Relaxed structures from a DFT study of Si on Hf's site in a stack of monoclinic HfO2(001) between TaN(001) electrodes

They can include metastable forms and reference structures, such as a clean host or a free molecule. Learned potentials proposed many of the starting structures, and made any amorphous part.

A periodic cell (Hf59N65O120SiTa65), relaxed in r2SCAN:
310
Lattice="11.465 0 0 0.1213 11.555 0 -0.4724 -0.1275 27.6599" pbc="T T T"
Ta 7.633 6.785 0.048
N 7.362 9.007 0.02
Ta 2.687 10.236 0.028
Ta 6.747 11.217 0.001
Ta 11.303 0.142 0.094
Ta 8.782 2.344 0.063
Ta 1.759 3.216 0.097
Ta 5.957 3.815 0.092
Ta 10.253 4.707 0.137
N 0.96 5.219 0.12
Ta 0.951 7.442 0.137
Ta 9.696 9.331 0.103
N 9.209 11.536 0.104
N 8.106 4.45 0.164
Ta 3.148 5.777 0.203
N 3.083 7.979 0.227
Ta 6.195 1.692 1.971
Ta 5.804 6.433 2.014
Ta 9.981 7.367 2.033
Ta 0.278 9.805 2.046
Ta 4.594 10.761 2.034
Ta 2.135 0.734 2.135
Ta 10.691 2.713 2.071
N 6.9 11.124 2.146
Ta 9.246 0.055 2.211
N 11.376 0.558 2.198
N 8.405 2.053 2.198
N 1.461 3.062 2.202
Ta 3.622 3.73 2.159
N 6.003 4.005 2.209
N 10.357 5.026 2.22
N 3.881 5.854 2.215
N 7.973 6.655 2.162
N 5.115 8.559 2.154
Ta 7.347 8.851 2.213
N 2.465 10.025 2.183
N 4.1 1.482 2.295
Ta 8.233 4.23 2.329
Ta 1.143 5.319 2.273
N 0.614 7.62 2.294
Ta 2.781 7.714 2.265
N 9.488 9.507 2.308
N 4.644 10.533 4.215
N 1.974 1.026 4.315
N 6.362 1.849 4.269
N 10.942 2.632 4.326
Ta 1.763 3.363 4.35
N 3.948 3.56 4.339
Ta 6.231 3.964 4.322
Ta 10.143 4.567 4.312
N 8.087 5.034 4.276
N 0.635 5.218 4.318
Ta 3.367 5.793 4.317
N 5.592 6.24 4.326
Ta 7.767 7.039 4.288
N 9.971 7.366 4.305
Ta 5.335 8.442 4.33
N 7.454 9.265 4.279
N 0.434 9.796 4.262
Ta 2.531 10.391 4.342
N 8.784 0.057 4.4
Ta 11.147 0.475 4.4
Ta 8.572 2.194 4.401
Ta 0.769 7.381 4.44
N 2.979 8.085 4.393
Ta 9.742 9.615 4.436
Ta 4.244 1.232 4.487
Ta 6.701 11.254 4.451
Ta 8.169 4.364 6.284
N 10.425 4.706 6.42
Ta 1.243 5.323 6.368
N 7.952 6.713 6.426
Ta 7.224 8.796 6.35
N 0.24 0.78 6.503
Ta 2.349 0.874 6.506
Ta 10.553 2.535 6.527
N 1.657 3.168 6.464
Ta 3.83 3.881 6.535
N 6.03 4.049 6.535
N 3.462 5.979 6.533
Ta 10.171 6.924 6.491
Ta 2.684 7.868 6.527
N 0.555 8.066 6.479
N 4.969 8.477 6.494
N 9.475 9.33 6.532
Ta 0.149 10.125 6.459
N 2.461 10.195 6.472
Ta 4.741 10.658 6.473
N 7.03 10.985 6.547
Ta 8.987 0.042 6.608
Ta 6.339 1.614 6.557
N 4.243 1.892 6.57
Ta 5.696 6.344 6.565
N 8.386 2.28 6.687
Ta 11.187 0.574 8.544
N 8.171 4.573 8.488
Ta 10.166 4.998 8.507
Ta 0.645 7.218 8.475
N 4.712 10.412 8.541
Ta 4.397 0.968 8.566
Ta 2.072 3.308 8.566
N 1.279 5.224 8.594
Ta 7.752 6.745 8.588
N 9.931 7.233 8.61
Ta 5.301 8.309 8.616
N 7.321 8.853 8.563
Ta 9.676 9.5 8.606
N 0.204 9.887 8.628
Ta 2.223 10.442 8.579
Ta 6.927 11.072 8.64
N 2.153 1.09 8.678
N 4.048 3.768 8.748
Ta 6.021 4.387 8.665
Ta 3.627 5.942 8.696
N 2.673 8.091 8.694
Ta 8.488 1.916 8.76
N 10.521 2.79 8.785
N 6.379 1.752 8.86
N 9.134 11.501 8.968
N 5.751 6.343 9.614
O 10.283 5.055 10.525
O 4.664 8.533 10.506
O 0.546 7.428 10.621
O 1.869 10.21 10.641
O 4.282 0.191 10.677
O 0.048 1.274 10.653
O 2.383 3.159 10.68
O 3.067 6.122 10.722
O 8.046 6.666 10.73
O 9.559 8.948 10.654
O 6.886 10.639 10.662
Hf 2.494 8.16 10.819
Hf 10.55 3.093 11.031
O 6.628 4.391 10.982
Si 6.563 6.056 11.144
Hf 10.129 6.97 11.419
Hf 3.361 1.657 11.562
Hf 5.07 10.097 11.628
Hf 7.197 2.554 11.788
Hf 8.439 10.076 11.825
Hf 0.55 11.299 11.861
Hf 2.514 4.72 12.031
O 5.187 2.273 12.169
O 9.969 11.259 12.179
O 0.522 4.265 12.297
O 3.383 8.992 12.463
O 9.181 2.777 12.636
O 6.245 6.793 12.576
O 2.165 0.454 12.737
O 6.677 9.567 12.93
O 7.52 0.607 12.997
O 4.301 5 13.048
O 9.699 5.491 13.097
O 2.943 2.881 13.238
O 9.052 8.397 13.172
O 0.824 9.726 13.188
O -0.072 1.172 13.548
O 2.075 6.092 13.519
O 4.597 10.927 13.488
O 6.899 3.561 13.587
Hf 9.401 0.896 13.957
Hf 0.108 5.527 13.951
Hf 7.262 7.799 14.022
Hf 2.703 10.085 14.038
Hf 4.875 3.256 14.077
Hf 10.911 8.749 14.331
Hf 8.639 4.253 14.368
Hf 1.586 1.877 14.469
Hf 3.91 6.434 14.482
Hf 6.366 11.203 14.458
O 9.87 10.581 14.704
O 5.41 1.469 14.915
O 0.762 3.701 14.886
O 7.739 6.046 14.864
O 3.188 8.328 14.904
O 9.468 2.515 15.347
O 2.549 0.212 15.409
O 0.321 7.142 15.383
O 7.23 9.443 15.403
O 4.936 4.823 15.513
O 5.669 7.381 15.535
O 7.919 0.466 15.671
O 10.246 5.055 15.677
O 1.154 9.672 15.692
O 3.385 2.759 15.77
O 9.753 8.443 16.125
O 2.873 6.112 16.189
O 5.237 10.795 16.2
O 0.594 1.567 16.29
O 7.521 3.897 16.252
Hf 11.172 3.387 16.643
Hf 6.59 5.678 16.626
Hf 2.002 8.003 16.616
Hf 8.937 10.305 16.581
Hf 4.266 1.085 16.666
Hf 7.98 2.095 17.049
Hf 10.305 6.694 17.017
Hf 5.77 9 17.01
Hf 1.23 11.302 17.036
Hf 3.439 4.362 17.126
O 10.673 11.052 17.349
O 8.316 6.366 17.446
O 5.996 1.716 17.537
O 1.438 4.017 17.525
O 3.768 8.646 17.451
O 2.983 0.053 18.019
O 9.875 2.345 18.026
O 0.732 6.97 17.985
O 7.646 9.285 17.956
O 5.344 4.666 18.095
O 1.492 9.43 18.241
O 8.286 0.205 18.262
O 10.616 4.805 18.293
O 6.048 7.13 18.278
O 3.748 2.534 18.397
O 5.4 10.097 18.826
O 0.736 0.766 18.942
O 7.634 3.114 18.922
O 3.057 5.472 18.882
O 9.946 7.663 18.862
Hf 10.19 0.473 19.222
Hf 7.951 7.396 19.239
Hf 3.402 9.737 19.198
Hf 1.036 5.131 19.285
Hf 5.638 2.812 19.352
Hf 0.228 8.401 19.613
Hf 7.121 10.79 19.603
Hf 2.443 1.556 19.734
Hf 9.384 3.791 19.685
Hf 4.802 6.086 19.721
O 10.574 10.105 19.837
O 8.442 5.588 20.096
O 3.964 7.943 20.084
O 6.194 1.072 20.229
O 1.565 3.395 20.215
O 7.973 9.097 20.499
O 1.153 6.764 20.567
O 3.5 11.413 20.602
O 10.273 2.113 20.676
O 5.697 4.424 20.719
O 1.938 9.333 20.755
O 8.697 0.082 20.863
O 10.968 4.703 20.91
O 6.508 6.967 20.99
O 4.187 2.415 21.084
O 3.627 5.737 21.512
O 10.674 8.098 21.52
O 6.073 10.504 21.474
O 1.49 1.291 21.562
O 8.264 3.419 21.642
Hf 9.693 9.843 21.748
Hf 2.745 7.593 21.779
Hf 0.421 3.039 21.948
Hf 7.4 5.229 21.912
Hf 5.109 0.783 22.04
O 0.025 10.825 22.146
Hf 2.111 10.953 22.127
Hf 6.438 8.708 22.16
Hf 8.716 1.551 22.273
Hf 10.849 6.261 22.436
Hf 4.218 4.1 22.508
O 4.51 8.143 22.758
O 8.902 5.997 22.966
O 8.297 8.885 22.986
O 6.831 1.329 23.09
O 2.256 3.388 23.077
O 1.5 6.672 23.213
O 2.274 9.097 23.25
O 3.98 11.167 23.204
O 5.92 5.046 23.3
O 10.441 1.994 23.366
O -0.003 4.488 23.387
O 9.169 11.272 23.437
O 4.544 2.207 23.737
Hf -0.396 -0.084 24.096
O 1.566 0.418 24.052
O 6.14 9.452 24.079
O 10.817 7.079 24.314
O 3.587 5.05 24.376
Hf 4.091 9.375 24.403
O -0.303 9.611 24.517
Hf 1.593 5.005 24.571
Hf 7.943 10.102 24.648
Hf 2.715 1.866 24.709
Hf 1.064 8.256 24.728
Hf 6.129 1.84 25.217
Hf 5.318 5.79 25.317
Hf 9.22 6.696 25.446
Hf 10.191 2.734 25.523
O 1.226 3.11 25.526
O 8.22 2.243 25.564
O 7.221 6.43 25.556
O 4.575 7.767 25.555
O 6.758 11.399 25.615
O 5.747 3.795 25.712
O 9.839 4.736 25.672
O 8.906 8.814 25.72
O 2.42 9.538 25.669
O 10.625 0.668 25.817
O 1.49 6.551 25.907
N 0.008 9.43 27.445
N 6.091 1.658 27.454
N 5.028 5.873 27.494
N 9.502 6.866 27.537
N 4.322 10.45 27.464
N 1.549 0.784 27.616
Ta 3.808 1.201 27.589
N 10.535 2.516 27.587
N 3.379 3.452 27.623
Ta 4.826 8.107 27.651

A periodic cell (Hf59N65O120SiTa65), relaxed in r2SCAN:
310
Lattice="11.465 0 0 0.1213 11.555 0 -0.4724 -0.1275 27.6599" pbc="T T T"
Ta 7.63 6.785 0.044
Ta 2.68 10.222 0.018
Ta 11.306 0.113 0.068
Ta 8.777 2.338 0.054
Ta 1.735 3.235 0.076
Ta 5.95 3.811 0.081
Ta 10.233 4.712 0.141
N 0.934 5.24 0.135
Ta 0.944 7.46 0.123
Ta 9.671 9.324 0.095
N 9.226 11.533 0.093
N 8.093 4.441 0.158
Ta 3.123 5.779 0.183
N 3.08 7.975 0.219
Ta 6.161 1.691 1.955
Ta 5.777 6.423 2.017
Ta 9.929 7.35 2.027
Ta 0.266 9.758 2.029
Ta 4.585 10.744 2.023
Ta 2.117 0.703 2.121
Ta 10.676 2.687 2.056
N 5.137 8.555 2.146
N 6.888 11.12 2.118
Ta 9.211 0.083 2.216
N 11.362 0.507 2.151
N 8.358 2.056 2.182
N 1.437 3.041 2.19
Ta 3.577 3.734 2.163
N 5.977 4.002 2.195
N 10.331 4.997 2.224
N 3.852 5.841 2.207
N 7.935 6.606 2.156
Ta 2.732 7.702 2.249
Ta 7.39 8.835 2.164
N 2.455 9.995 2.177
N 4.069 1.467 2.272
Ta 8.203 4.209 2.327
Ta 1.122 5.3 2.285
N 0.567 7.562 2.291
N 9.492 9.525 2.302
N 6.308 1.841 4.225
N 7.422 9.249 4.24
N 4.632 10.53 4.202
N 1.899 1 4.291
N 10.915 2.607 4.317
N 3.899 3.555 4.297
Ta 6.175 3.952 4.329
Ta 10.111 4.539 4.299
N 8.053 5 4.282
N 0.648 5.184 4.338
Ta 3.311 5.792 4.331
N 5.557 6.234 4.256
Ta 7.758 7.013 4.264
N 9.967 7.359 4.285
Ta 5.312 8.421 4.33
N 0.413 9.765 4.254
Ta 2.522 10.374 4.324
N 8.748 0.042 4.406
Ta 11.093 0.444 4.35
Ta 8.535 2.176 4.385
Ta 1.685 3.279 4.358
N 2.977 8.06 4.371
Ta 9.709 9.608 4.418
Ta 6.68 11.245 4.421
Ta 4.179 1.223 4.463
Ta 0.738 7.351 4.458
Ta 8.138 4.276 6.269
Ta 7.223 8.818 6.34
Ta 3.574 3.887 6.447
N 10.312 4.684 6.434
Ta 1.01 5.214 6.438
N 8.015 6.706 6.359
N 0.122 0.687 6.476
Ta 2.264 0.842 6.467
Ta 6.232 1.576 6.5
Ta 10.522 2.506 6.538
N 1.442 3.055 6.491
N 5.943 4.076 6.526
N 3.761 6.016 6.456
Ta 5.783 6.38 6.452
Ta 10.132 6.92 6.47
Ta 2.658 7.801 6.481
N 0.54 8.014 6.503
N 4.952 8.479 6.476
N 9.446 9.298 6.522
Ta 0.114 10.066 6.451
N 2.428 10.148 6.46
Ta 4.688 10.65 6.454
N 6.997 11.002 6.525
Ta 8.959 0.015 6.613
N 4.146 1.898 6.551
N 8.305 2.208 6.654
Ta 7.68 6.661 8.395
Ta 4.31 0.914 8.519
N 8.095 4.523 8.454
Ta 3.037 5.85 8.519
Ta 0.573 7.228 8.527
Ta 5.317 8.365 8.549
N 4.69 10.403 8.536
Ta 11.128 0.53 8.562
N 2.06 1.018 8.634
Ta 1.914 3.22 8.578
N 3.87 3.821 8.587
Ta 10.123 4.996 8.555
N 9.86 7.191 8.589
N 7.322 8.8 8.583
Ta 9.571 9.446 8.615
N 0.103 9.811 8.62
Ta 2.093 10.386 8.566
Ta 6.911 10.994 8.635
N 6.309 1.588 8.723
Ta 8.451 1.872 8.745
Ta 5.964 4.336 8.683
N 0.924 5.085 8.74
N 5.439 6.289 8.666
N 2.584 8.107 8.683
N 10.43 2.757 8.792
N 9.091 11.479 8.995
O 6.416 3.813 10.51
O 4.762 8.418 10.489
O 0.017 1.28 10.638
O 10.026 5.095 10.606
O 2.986 6.094 10.637
O 0.473 7.454 10.641
O 9.431 8.88 10.648
O 1.8 10.185 10.601
O 4.237 0.117 10.664
O 2.443 3.066 10.668
O 6.868 10.646 10.652
Hf 2.435 8.121 10.809
Hf 10.54 3.137 11.05
Hf 3.429 1.61 11.613
Si 6.231 6.513 11.645
Hf 10.037 6.999 11.625
Hf 5.083 10.046 11.635
Hf 7.198 2.53 11.773
Hf 8.457 10.124 11.837
Hf 0.58 11.326 11.864
Hf 2.544 4.688 11.978
O 7.771 7.003 12.054
O 0.545 4.289 12.238
O 10.031 11.244 12.213
O 5.237 2.126 12.278
O 3.338 9.065 12.374
O 9.211 2.817 12.635
O 2.204 0.445 12.752
O 6.744 9.629 12.934
O 7.607 0.584 13.018
O 4.347 4.943 12.964
O 5.576 7.217 13.098
O 2.975 2.879 13.249
O 9.803 5.52 13.186
O 0.868 9.769 13.204
O 9.211 8.61 13.289
O -0.023 1.242 13.515
O 6.921 3.666 13.492
O 2.163 6.093 13.471
O 4.644 10.91 13.49
Hf 9.467 0.923 13.975
Hf 0.213 5.551 13.99
Hf 7.331 7.856 14.04
Hf 2.753 10.101 14.04
Hf 4.915 3.266 14.078
Hf 8.666 4.278 14.365
Hf 4.048 6.471 14.379
Hf 10.983 8.828 14.391
Hf 1.627 1.89 14.477
Hf 6.419 11.225 14.463
O 7.764 6.069 14.849
O 10.041 10.695 14.818
O 5.48 1.493 14.942
O 0.811 3.724 14.879
O 3.262 8.344 14.872
O 9.519 2.55 15.347
O 2.603 0.241 15.414
O 0.386 7.164 15.379
O 7.323 9.498 15.41
O 5.005 4.869 15.463
O 7.971 0.501 15.686
O 10.305 5.079 15.709
O 5.784 7.419 15.696
O 1.239 9.693 15.708
O 3.451 2.794 15.774
O 7.551 3.909 16.22
O 2.96 6.156 16.185
O 9.836 8.495 16.18
O 5.296 10.818 16.211
O 0.636 1.587 16.295
Hf 6.638 5.719 16.645
Hf 2.099 8.002 16.608
Hf 8.997 10.359 16.612
Hf 4.321 1.112 16.674
Hf 11.214 3.413 16.654
Hf 8.025 2.13 17.05
Hf 10.362 6.722 17.027
Hf 5.839 9.031 17.035
Hf 3.484 4.421 17.097
Hf 1.287 11.322 17.05
O 10.74 11.074 17.404
O 1.487 4.053 17.516
O 8.372 6.386 17.463
O 3.831 8.682 17.465
O 6.05 1.734 17.556
O 3.033 0.078 18.031
O 9.919 2.373 18.034
O 0.788 6.995 17.98
O 7.707 9.317 17.985
O 5.381 4.697 18.081
O 8.339 0.237 18.279
O 10.668 4.825 18.313
O 6.114 7.153 18.349
O 1.548 9.451 18.252
O 3.797 2.555 18.402
O 7.675 3.167 18.916
O 3.106 5.495 18.886
O 10.003 7.671 18.886
O 5.448 10.131 18.859
O 0.789 0.797 18.96
Hf 10.246 0.492 19.242
Hf 3.45 9.764 19.207
Hf 5.679 2.839 19.348
Hf 1.09 5.158 19.283
Hf 8.007 7.417 19.265
Hf 0.281 8.427 19.608
Hf 7.171 10.818 19.619
Hf 2.496 1.588 19.738
Hf 9.428 3.819 19.693
Hf 4.846 6.114 19.726
O 10.609 10.117 19.857
O 8.498 5.617 20.136
O 4.003 7.967 20.101
O 6.244 1.109 20.247
O 1.603 3.42 20.221
O 8.013 9.119 20.522
O 1.202 6.795 20.558
O 3.547 11.444 20.618
O 10.312 2.143 20.688
O 5.734 4.451 20.721
O 1.979 9.363 20.763
O 8.74 0.102 20.875
O 11.012 4.731 20.924
O 6.55 6.983 21.03
O 4.219 2.443 21.086
O 3.656 5.757 21.52
O 10.715 8.109 21.541
O 6.119 10.533 21.494
O 1.535 1.318 21.575
O 8.294 3.436 21.652
Hf 2.772 7.612 21.779
Hf 9.729 9.849 21.761
Hf 0.449 3.057 21.945
Hf 7.425 5.243 21.928
Hf 5.133 0.801 22.037
O 0.054 10.861 22.143
Hf 2.141 10.976 22.129
Hf 6.464 8.728 22.171
Hf 8.735 1.565 22.28
Hf 10.86 6.27 22.445
Hf 4.239 4.119 22.502
O 4.534 8.163 22.767
O 8.916 6.009 23.016
O 8.322 8.892 23.002
O 6.851 1.353 23.102
O 2.275 3.409 23.086
O 1.512 6.681 23.211
O 4.005 11.182 23.215
O 5.936 5.051 23.309
O 2.294 9.109 23.252
O 10.462 2 23.374
O 0.003 4.49 23.401
O 9.186 11.284 23.444
O 4.557 2.218 23.733
Hf -0.374 -0.074 24.092
O 1.587 0.423 24.064
O 6.161 9.454 24.096
O 10.84 7.073 24.331
O 3.597 5.068 24.373
Hf 4.108 9.389 24.405
O -0.297 9.612 24.481
Hf 1.604 5.016 24.571
Hf 2.727 1.881 24.699
Hf 1.075 8.263 24.716
Hf 7.965 10.112 24.652
Hf 6.137 1.851 25.204
Hf 5.316 5.797 25.311
Hf 9.218 6.698 25.423
Hf 10.202 2.746 25.503
O 1.221 3.114 25.521
O 8.228 2.256 25.557
O 7.219 6.437 25.558
O 4.571 7.773 25.555
O 6.766 11.411 25.61
O 5.745 3.802 25.707
O 9.829 4.739 25.68
O 8.928 8.812 25.713
O 2.419 9.545 25.666
O 10.623 0.674 25.814
O 1.498 6.558 25.913
N 6.079 1.657 27.444
N -0.003 9.421 27.419
N 4.315 10.453 27.45
N 5.019 5.879 27.489
N 9.472 6.86 27.537
N 1.535 0.781 27.611
Ta 3.79 1.207 27.58
N 10.524 2.533 27.568
N 3.369 3.454 27.633
Ta 4.818 8.112 27.646
N 6.878 8.891 27.636
Ta 6.258 11.091 27.638

A periodic cell (Hf59N65O120SiTa65), relaxed in r2SCAN:
310
Lattice="11.465 0 0 0.1213 11.555 0 -0.4724 -0.1275 27.6599" pbc="T T T"
N 3.842 3.511 0.045
N 7.348 8.969 0.012
Ta 6.759 11.028 0.021
Ta 11.377 0.209 0.089
Ta 8.684 2.254 0.077
Ta 1.731 3.233 0.116
Ta 6.046 3.757 0.135
N 0.942 5.165 0.063
Ta 7.573 6.821 0.065
Ta 0.956 7.287 0.133
Ta 9.812 9.407 0.081
N 9.222 11.517 0.076
N 8.08 4.428 0.155
Ta 10.164 4.688 0.152
Ta 3.16 5.716 0.201
N 3.019 7.924 0.181
Ta 6.21 1.72 1.993
Ta 5.776 6.404 2.009
Ta 0.29 9.808 2.029
Ta 4.678 10.792 1.953
Ta 10.636 2.735 2.07
Ta 10.048 7.31 2.088
N 4.988 8.54 2.11
N 2.5 10.065 2.082
N 11.332 0.613 2.184
Ta 2.091 0.75 2.209
N 8.467 1.987 2.216
N 1.419 3.042 2.215
Ta 3.588 3.714 2.222
N 10.345 5.039 2.23
Ta 1.1 5.295 2.244
N 3.846 5.829 2.183
N 7.97 6.705 2.19
N 0.687 7.657 2.236
Ta 2.852 7.733 2.246
Ta 7.212 8.842 2.245
N 9.387 9.357 2.196
N 6.965 11.123 2.161
Ta 9.39 11.456 2.204
N 4.094 1.493 2.317
N 5.966 4.037 2.257
Ta 8.201 4.236 2.359
N 6.304 1.8 4.244
Ta 5.313 8.447 4.24
N 0.478 9.625 4.194
N 4.687 10.59 4.176
N 10.787 2.559 4.346
Ta 1.702 3.383 4.345
Ta 10.092 4.582 4.322
N 0.586 5.233 4.331
Ta 3.392 5.83 4.286
N 5.577 6.246 4.327
Ta 7.678 6.999 4.33
N 9.952 7.284 4.295
Ta 0.907 7.369 4.33
N 7.487 9.214 4.314
Ta 9.769 9.49 4.341
Ta 2.543 10.392 4.279
N 8.928 0.031 4.418
Ta 11.274 0.379 4.389
N 1.932 1.124 4.387
Ta 8.538 2.185 4.376
N 3.896 3.564 4.367
Ta 6.197 3.9 4.359
N 8.012 4.995 4.353
N 3.009 8.108 4.415
Ta 4.174 1.215 4.512
Ta 6.752 11.22 4.468
Ta 1.341 5.422 6.335
Ta 0.161 9.957 6.339
Ta 8.203 4.273 6.36
N 10.395 4.956 6.392
N 0.782 7.685 6.429
N 5.014 8.551 6.404
Ta 7.204 8.815 6.395
N 2.461 10.17 6.432
Ta 2.23 0.816 6.54
Ta 6.291 1.62 6.521
N 1.443 3.16 6.458
Ta 3.675 3.875 6.519
N 7.892 6.678 6.489
Ta 10.098 7.053 6.521
N 9.48 9.25 6.479
Ta 4.706 10.691 6.474
N 7.062 11.037 6.532
N 11.347 0.677 6.585
N 4.123 1.888 6.587
N 8.489 2.068 6.583
Ta 10.581 2.811 6.619
N 5.97 4.07 6.553
N 3.442 6.026 6.552
Ta 5.634 6.359 6.586
Ta 9.271 11.505 6.67
Ta 2.994 8.056 6.756
Ta 4.353 0.964 8.537
N 8.18 4.596 8.474
Ta 10.255 5.057 8.53
Ta 0.498 7.347 8.532
N 7.399 8.887 8.546
N 0.226 9.802 8.531
Ta -0.075 0.453 8.633
Ta 1.921 3.434 8.563
N 1.212 5.372 8.598
Ta 7.643 6.706 8.627
N 9.791 7.229 8.639
Ta 5.284 8.358 8.614
Ta 9.586 9.49 8.607
Ta 2.304 10.407 8.599
N 4.811 10.455 8.604
Ta 7.104 11.082 8.637
N 2.131 1.14 8.67
Ta 8.474 1.952 8.711
N 3.927 3.891 8.673
N 6.348 1.708 8.757
N 10.651 2.864 8.772
Ta 5.959 4.36 8.76
Ta 3.617 6.066 8.75
N 2.706 8.199 8.906
N 9.182 0.054 8.965
N 5.648 6.304 9.649
O 4.196 0.216 10.647
O 6.499 3.95 10.628
O 10.155 5.109 10.561
O 0.325 7.497 10.646
O 1.688 10.312 10.631
O 0.08 1.285 10.652
O 2.389 3.223 10.651
O 5.563 8.48 10.727
O 9.517 9.016 10.664
O 6.939 10.887 10.693
O 3.007 6.283 10.8
O 7.799 6.893 10.918
Hf 2.164 8.254 10.898
Hf 10.511 3.129 10.966
Si 6.176 6.999 11.173
Hf 3.329 1.708 11.549
Hf 9.956 7.005 11.51
Hf 5.126 10.226 11.637
Hf 7.184 2.551 11.75
Hf 8.438 10.17 11.834
Hf 2.514 4.774 12.009
Hf 0.528 11.378 11.957
O 5.167 2.17 12.223
O 3.453 9.129 12.231
O 9.978 11.318 12.219
O 0.523 4.351 12.266
O 9.201 2.806 12.644
O 2.2 0.48 12.769
O 5.892 7.037 12.817
O 4.323 4.973 12.986
O 6.742 9.657 12.962
O 7.562 0.609 13.067
O 9.693 5.539 13.119
O 0.893 9.669 13.125
O 2.924 2.918 13.225
O 9.065 8.419 13.19
O 6.89 3.609 13.524
O 2.123 6.11 13.538
O 4.652 10.941 13.504
O -0.041 1.19 13.604
Hf 0.132 5.542 13.937
Hf 9.415 0.936 13.995
Hf 4.888 3.254 14.042
Hf 2.764 10.113 13.993
Hf 7.273 7.883 14.102
Hf 8.628 4.269 14.338
Hf 10.942 8.763 14.323
Hf 4.037 6.453 14.379
Hf 1.634 1.902 14.496
Hf 6.417 11.246 14.498
O 9.915 10.603 14.723
O 7.723 6.069 14.828
O 3.259 8.352 14.79
O 5.449 1.498 14.948
O 0.765 3.713 14.873
O 2.592 0.207 15.404
O 9.486 2.546 15.362
O 0.352 7.163 15.363
O 7.261 9.475 15.439
O 4.979 4.844 15.461
O 5.713 7.413 15.608
O 1.207 9.685 15.647
O 7.964 0.48 15.707
O 10.261 5.075 15.665
O 3.401 2.776 15.757
O 9.769 8.448 16.112
O 7.531 3.906 16.229
O 2.966 6.163 16.152
O 5.277 10.821 16.233
O 0.642 1.587 16.319
Hf 11.182 3.403 16.634
Hf 6.606 5.689 16.626
Hf 2.05 7.998 16.56
Hf 8.981 10.317 16.603
Hf 4.289 1.106 16.678
Hf 10.33 6.701 17
Hf 5.792 9.021 17.043
Hf 1.265 11.3 17.03
Hf 8.001 2.121 17.062
Hf 3.457 4.407 17.085
O 8.335 6.371 17.44
O 3.786 8.675 17.427
O 10.711 11.053 17.357
O 1.459 4.062 17.486
O 6.023 1.718 17.554
O 0.762 6.983 17.941
O 3.005 0.058 18.023
O 9.895 2.353 18.033
O 7.677 9.298 17.976
O 5.356 4.676 18.072
O 1.511 9.432 18.217
O 8.316 0.212 18.28
O 10.634 4.81 18.29
O 6.073 7.137 18.307
O 3.762 2.538 18.388
O 9.969 7.658 18.85
O 7.645 3.14 18.919
O 3.078 5.469 18.866
O 5.415 10.09 18.859
O 0.759 0.749 18.95
Hf 10.216 0.465 19.236
Hf 7.976 7.389 19.245
Hf 3.409 9.737 19.197
Hf 5.645 2.808 19.349
Hf 1.061 5.133 19.266
Hf 0.251 8.399 19.585
Hf 7.146 10.789 19.618
Hf 2.461 1.554 19.731
Hf 9.402 3.794 19.688
Hf 4.814 6.089 19.715
O 10.579 10.09 19.839
O 8.467 5.593 20.118
O 3.96 7.937 20.075
O 6.211 1.077 20.241
O 1.556 3.384 20.193
O 1.188 6.775 20.511
O 7.983 9.083 20.51
O 3.511 11.406 20.608
O 10.278 2.109 20.676
O 5.697 4.42 20.709
O 1.938 9.335 20.745
O 8.71 0.063 20.873
O 10.983 4.706 20.914
O 6.506 6.95 21.003
O 4.186 2.408 21.081
O 3.628 5.727 21.508
O 10.679 8.063 21.516
O 6.093 10.5 21.491
O 1.497 1.283 21.561
O 8.261 3.404 21.639
Hf 2.731 7.578 21.768
Hf 9.699 9.809 21.755
Hf 0.413 3.023 21.936
Hf 7.378 5.205 21.914
Hf 5.098 0.764 22.04
O 0.018 10.825 22.139
Hf 2.106 10.939 22.125
Hf 6.425 8.69 22.163
Hf 8.692 1.53 22.277
Hf 4.205 4.086 22.503
Hf 10.792 6.232 22.451
O 4.49 8.143 22.746
O 8.858 5.976 23
O 8.291 8.856 22.992
O 6.815 1.307 23.102
O 2.233 3.387 23.052
O 1.45 6.638 23.176
O 2.252 9.066 23.245
O 3.971 11.135 23.203
O 5.909 4.999 23.308
O 10.412 1.968 23.369
O -0.059 4.444 23.4
O 9.149 11.25 23.446
O 4.514 2.171 23.739
O 1.55 0.385 24.051
O 6.128 9.383 24.09
Hf 11.171 11.443 24.092
O 10.775 7.039 24.334
O 3.57 5.028 24.364
Hf 4.07 9.35 24.416
Hf 1.569 4.958 24.535
O 11.123 9.573 24.474
Hf 7.924 10.071 24.645
Hf 2.701 1.825 24.711
Hf 1.026 8.207 24.704
Hf 6.095 1.78 25.238
Hf 5.285 5.735 25.342
Hf 10.129 2.716 25.508
O 1.242 3.083 25.534
Hf 9.17 6.678 25.46
O 4.516 7.722 25.548
O 8.173 2.194 25.565
O 7.172 6.425 25.573
O 6.693 11.323 25.613
O 5.687 3.73 25.727
O 9.756 4.709 25.684
O 8.897 8.803 25.74
O 2.343 9.505 25.65
O 10.638 0.684 25.807
O 1.469 6.491 25.862
N 0.008 9.416 27.426
N 4.274 10.38 27.366
N 6 1.517 27.451
N 5.01 5.843 27.507
N 1.536 0.78 27.612
Ta 3.722 1.099 27.621
N 10.453 2.516 27.58
N 9.499 6.872 27.554
Ta 4.738 8.137 27.637
Ta 2.07 10.122 27.605
